Relaxed structures: P63/mmc NiSb(10-10) on R-3c Al2O3(01-12)

5 cells of NiSb(10-10) on 4 of Al2O3(01-12), with [0001] along [01-1-1]; the film is strained by +0.3% and −2.9% in the plane and +1.4% along its normal. The learned potential PET-MAD placed the film on the substrate, for up to three pairs of terminations. DFT then relaxed up to 6 Å on each side of the interface, with the rest of the substrate held and the rest of the film rigid, and the same atoms of each slab alone.

The interface (80 Al, 40 Ni, 120 O and 40 Sb atoms), relaxed in r2SCAN+rVV10:
280
Lattice="0 5.1145 0 -18.9962 0 0 0 0 44.8" pbc="T T F"
O -15.855 1.017 6.972
O -11.106 1.017 6.972
O -6.357 1.017 6.972
O -1.608 1.017 6.972
O -15.013 3.575 6.974
O -10.264 3.575 6.974
O -5.515 3.575 6.974
O -0.766 3.575 6.974
Al -14.382 0.123 7.381
Al -9.633 0.123 7.381
Al -4.884 0.123 7.381
Al -0.135 0.123 7.381
Al -16.486 2.68 7.381
Al -11.737 2.68 7.381
Al -6.988 2.68 7.381
Al -2.239 2.68 7.381
O -18.066 1.597 7.887
O -13.317 1.597 7.887
O -8.568 1.597 7.887
O -3.819 1.597 7.887
O -17.552 4.154 7.887
O -12.803 4.154 7.887
O -8.053 4.154 7.887
O -3.304 4.154 7.887
Al -16.64 0.474 8.662
Al -11.89 0.474 8.662
Al -7.141 0.474 8.662
Al -2.392 0.474 8.662
Al -18.978 3.032 8.663
Al -14.229 3.032 8.663
Al -9.48 3.032 8.663
Al -4.731 3.032 8.663
O -15.886 2.291 9.111
O -11.137 2.291 9.111
O -6.388 2.291 9.111
O -1.639 2.291 9.111
O -14.982 4.849 9.112
O -10.233 4.849 9.112
O -5.484 4.849 9.112
O -0.735 4.849 9.112
O -17.358 0.562 10.388
O -12.609 0.562 10.388
O -7.86 0.562 10.388
O -3.111 0.562 10.388
O -18.26 3.118 10.389
O -13.511 3.118 10.389
O -8.762 3.118 10.389
O -4.013 3.118 10.389
Al -16.62 2.348 10.774
Al -11.871 2.348 10.774
Al -7.122 2.348 10.774
Al -2.373 2.348 10.774
Al -14.248 4.905 10.775
Al -9.499 4.905 10.775
Al -4.75 4.905 10.775
Al -0.001 4.905 10.775
O -15.167 1.233 11.482
O -10.418 1.233 11.482
O -5.669 1.233 11.482
O -0.92 1.233 11.482
O -15.702 3.791 11.482
O -10.952 3.791 11.482
O -6.203 3.791 11.482
O -1.454 3.791 11.482
Al -16.622 0.119 12.19
Al -11.873 0.119 12.19
Al -7.124 0.119 12.19
Al -2.374 0.119 12.19
Al -14.247 2.676 12.19
Al -9.498 2.676 12.19
Al -4.749 2.676 12.19
Al 0 2.676 12.19
O -17.349 1.909 12.545
O -12.6 1.909 12.545
O -7.851 1.909 12.545
O -3.102 1.909 12.545
O -18.269 4.466 12.545
O -13.52 4.466 12.545
O -8.771 4.466 12.545
O -4.022 4.466 12.545
O -15.894 0.206 13.89
O -11.145 0.206 13.89
O -6.396 0.206 13.89
O -1.647 0.206 13.89
O -14.974 2.763 13.89
O -10.225 2.763 13.89
O -5.476 2.763 13.89
O -0.727 2.763 13.89
Al -16.622 1.996 14.246
Al -11.873 1.996 14.246
Al -7.124 1.996 14.246
Al -2.374 1.996 14.246
Al -14.247 4.553 14.246
Al -9.498 4.553 14.246
Al -4.749 4.553 14.246
Al 0 4.553 14.246
O -18.076 0.881 14.954
O -13.327 0.881 14.954
O -8.578 0.881 14.954
O -3.829 0.881 14.954
O -17.542 3.438 14.954
O -12.793 3.438 14.954
O -8.044 3.438 14.954
O -3.295 3.438 14.954
Al -14.247 2.323 15.662
Al -9.498 2.323 15.662
Al -4.749 2.323 15.662
Al 0 2.323 15.662
Al -16.622 4.881 15.662
Al -11.873 4.881 15.662
Al -7.124 4.881 15.662
Al -2.374 4.881 15.662
O -15.894 1.556 16.017
O -11.145 1.556 16.017
O -6.396 1.556 16.017
O -1.647 1.556 16.017
O -14.974 4.114 16.017
O -10.225 4.114 16.017
O -5.476 4.114 16.017
O -0.727 4.114 16.017
O -18.269 2.411 17.362
O -13.52 2.411 17.362
O -8.771 2.411 17.362
O -4.022 2.411 17.362
O -17.349 4.968 17.362
O -12.6 4.968 17.362
O -7.851 4.968 17.362
O -3.102 4.968 17.362
Al -16.622 1.643 17.718
Al -11.873 1.643 17.718
Al -7.124 1.643 17.718
Al -2.374 1.643 17.718
Al -14.247 4.201 17.718
Al -9.498 4.201 17.718
Al -4.749 4.201 17.718
Al 0 4.201 17.718
O -15.166 0.526 18.412
O -10.421 0.527 18.413
O -5.67 0.528 18.405
O -0.916 0.528 18.405
O -15.698 3.084 18.414
O -10.956 3.083 18.413
O -6.206 3.084 18.405
O -1.45 3.084 18.408
Al -14.247 1.966 19.122
Al -9.493 1.966 19.127
Al -4.749 1.967 19.125
Al -0.005 1.967 19.126
Al -16.625 4.524 19.123
Al -11.87 4.524 19.122
Al -7.123 4.523 19.117
Al -2.379 4.523 19.117
O -17.353 1.199 19.51
O -12.605 1.198 19.516
O -7.855 1.2 19.506
O -3.103 1.203 19.5
O -18.258 3.755 19.517
O -13.513 3.756 19.517
O -8.77 3.756 19.506
O -4.019 3.756 19.502
O -14.981 2.015 20.79
O -10.219 2.018 20.8
O -5.469 2.023 20.793
O -0.722 2.018 20.795
O -15.888 4.586 20.796
O -11.14 4.582 20.797
O -6.395 4.577 20.775
O -1.643 4.577 20.771
Al -16.652 1.284 21.225
Al -11.857 1.281 21.223
Al -7.112 1.284 21.219
Al -2.396 1.287 21.219
Al -14.235 3.847 21.231
Al -9.478 3.829 21.232
Al -4.746 3.825 21.229
Al -0.004 3.836 21.235
O -18.056 0.158 22.006
O -13.303 0.158 22.009
O -8.57 0.153 21.983
O -3.829 0.154 21.967
O -17.55 2.713 22.013
O -12.796 2.709 21.997
O -8.049 2.721 21.98
O -3.307 2.724 21.984
Al -14.342 1.644 22.503
Al -16.514 4.178 22.519
Al -11.744 4.178 22.522
Al -7.002 4.197 22.511
Al -2.279 4.197 22.503
Al -9.562 1.64 22.571
Al -4.85 1.637 22.595
Al -0.131 1.642 22.569
O -15.835 0.742 22.927
O -11.088 0.744 22.931
O -6.376 0.754 22.893
O -1.644 0.752 22.882
O -15.014 3.304 22.913
O -10.266 3.301 22.926
O -5.526 3.32 22.914
O -0.783 3.33 22.905
Sb -4.209 1.349 25.421
Sb -11.828 1.395 25.422
Sb -8.044 1.38 25.375
Sb -0.405 1.349 25.485
Sb -15.676 1.366 25.491
Ni -13.718 0.118 26.58
Ni -9.938 0.126 26.604
Ni -6.153 0.12 26.587
Ni -2.337 0.107 26.619
Ni -13.731 2.616 26.602
Ni -9.941 2.61 26.613
Ni -6.15 2.598 26.579
Ni -2.334 2.599 26.608
Ni -17.522 0.098 26.661
Ni -17.523 2.616 26.661
Sb -15.606 3.925 27.637
Sb -11.834 3.926 27.619
Sb -8.041 3.919 27.592
Sb -4.252 3.909 27.578
Sb -0.443 3.912 27.617
Sb -17.522 1.36 28.842
Sb -13.722 1.361 28.795
Sb -9.929 1.363 28.812
Sb -6.133 1.362 28.808
Sb -2.334 1.358 28.828
Ni -11.826 0.078 29.947
Ni -8.028 0.08 29.944
Ni -4.237 0.076 29.941
Ni -8.026 2.641 29.944
Ni -4.234 2.64 29.943
Ni -15.618 0.076 29.956
Ni -0.434 0.078 29.954
Ni -15.619 2.642 29.963
Ni -11.826 2.642 29.956
Ni -0.436 2.639 29.956
Sb -17.526 3.916 31.117
Sb -13.727 3.916 31.117
Sb -9.928 3.916 31.117
Sb -6.129 3.916 31.117
Sb -2.33 3.916 31.117
Sb -15.627 1.359 32.204
Sb -11.827 1.359 32.204
Sb -8.028 1.359 32.204
Sb -4.229 1.359 32.204
Sb -0.43 1.359 32.204
Ni -17.526 0.088 33.37
Ni -13.727 0.088 33.37
Ni -9.927 0.088 33.37
Ni -6.128 0.088 33.37
Ni -2.329 0.088 33.37
Ni -17.526 2.631 33.37
Ni -13.727 2.631 33.37
Ni -9.928 2.631 33.37
Ni -6.129 2.631 33.37
Ni -2.329 2.631 33.37
Sb -15.624 3.917 34.49
Sb -11.825 3.917 34.49
Sb -8.026 3.917 34.49
Sb -4.226 3.917 34.49
Sb -0.427 3.917 34.49
Sb -17.525 1.359 35.705
Sb -13.726 1.359 35.705
Sb -9.926 1.359 35.705
Sb -6.127 1.359 35.705
Sb -2.328 1.359 35.705
Ni -15.627 0.045 36.69
Ni -11.827 0.045 36.69
Ni -8.028 0.045 36.69
Ni -4.229 0.045 36.69
Ni -0.43 0.045 36.69
Ni -15.628 2.671 36.689
Ni -11.829 2.671 36.689
Ni -8.029 2.671 36.689
Ni -4.23 2.671 36.689
Ni -0.431 2.671 36.689
Sb -17.525 3.915 37.916
Sb -13.726 3.915 37.916
Sb -9.926 3.915 37.916
Sb -6.127 3.915 37.916
Sb -2.328 3.915 37.916

The strained slab of P63/mmc NiSb(10-10) alone (40 Ni and 40 Sb atoms), relaxed in r2SCAN+rVV10:
80
Lattice="0 5.1145 0 -18.9962 0 0 0 0 25.6" pbc="T T F"
Sb -15.631 1.342 6.561
Sb -11.831 1.344 6.561
Sb -8.032 1.344 6.561
Sb -4.233 1.343 6.561
Sb -0.434 1.345 6.561
Ni -17.531 0.103 7.755
Ni -13.73 0.103 7.755
Ni -9.932 0.103 7.755
Ni -6.133 0.103 7.755
Ni -2.333 0.103 7.755
Ni -17.529 2.584 7.755
Ni -13.731 2.584 7.755
Ni -9.932 2.584 7.755
Ni -6.132 2.584 7.755
Ni -2.334 2.584 7.755
Sb -15.631 3.901 8.738
Sb -11.831 3.901 8.738
Sb -8.032 3.901 8.738
Sb -4.233 3.901 8.738
Sb -0.434 3.9 8.738
Sb -17.53 1.343 9.962
Sb -13.731 1.344 9.961
Sb -9.931 1.343 9.961
Sb -6.132 1.344 9.961
Sb -2.333 1.343 9.962
Ni -15.63 0.062 11.087
Ni -11.831 0.062 11.087
Ni -8.032 0.062 11.087
Ni -4.233 0.062 11.087
Ni -0.433 0.062 11.088
Ni -15.63 2.624 11.088
Ni -11.831 2.624 11.087
Ni -8.032 2.624 11.087
Ni -4.232 2.624 11.087
Ni -0.433 2.625 11.087
Sb -17.53 3.901 12.254
Sb -13.731 3.901 12.254
Sb -9.931 3.901 12.254
Sb -6.132 3.901 12.254
Sb -2.333 3.901 12.254
Sb -15.63 1.344 13.34
Sb -11.831 1.344 13.34
Sb -8.032 1.344 13.34
Sb -4.232 1.344 13.34
Sb -0.433 1.344 13.34
Ni -17.529 0.072 14.507
Ni -13.73 0.072 14.507
Ni -9.931 0.072 14.507
Ni -6.132 0.072 14.507
Ni -2.332 0.072 14.507
Ni -17.53 2.615 14.506
Ni -13.731 2.615 14.506
Ni -9.931 2.615 14.506
Ni -6.132 2.615 14.506
Ni -2.333 2.615 14.506
Sb -15.628 3.901 15.626
Sb -11.828 3.901 15.626
Sb -8.029 3.901 15.626
Sb -4.23 3.901 15.626
Sb -0.431 3.901 15.626
Sb -17.528 1.343 16.841
Sb -13.729 1.343 16.841
Sb -9.93 1.343 16.841
Sb -6.131 1.343 16.841
Sb -2.331 1.343 16.841
Ni -15.63 0.029 17.826
Ni -11.831 0.029 17.826
Ni -8.032 0.029 17.826
Ni -4.232 0.029 17.826
Ni -0.433 0.029 17.826
Ni -15.631 2.655 17.825
Ni -11.832 2.655 17.825
Ni -8.033 2.655 17.825
Ni -4.233 2.655 17.825
Ni -0.434 2.655 17.825
Sb -17.528 3.9 19.053
Sb -13.729 3.9 19.053
Sb -9.93 3.9 19.053
Sb -6.13 3.9 19.053
Sb -2.331 3.9 19.053
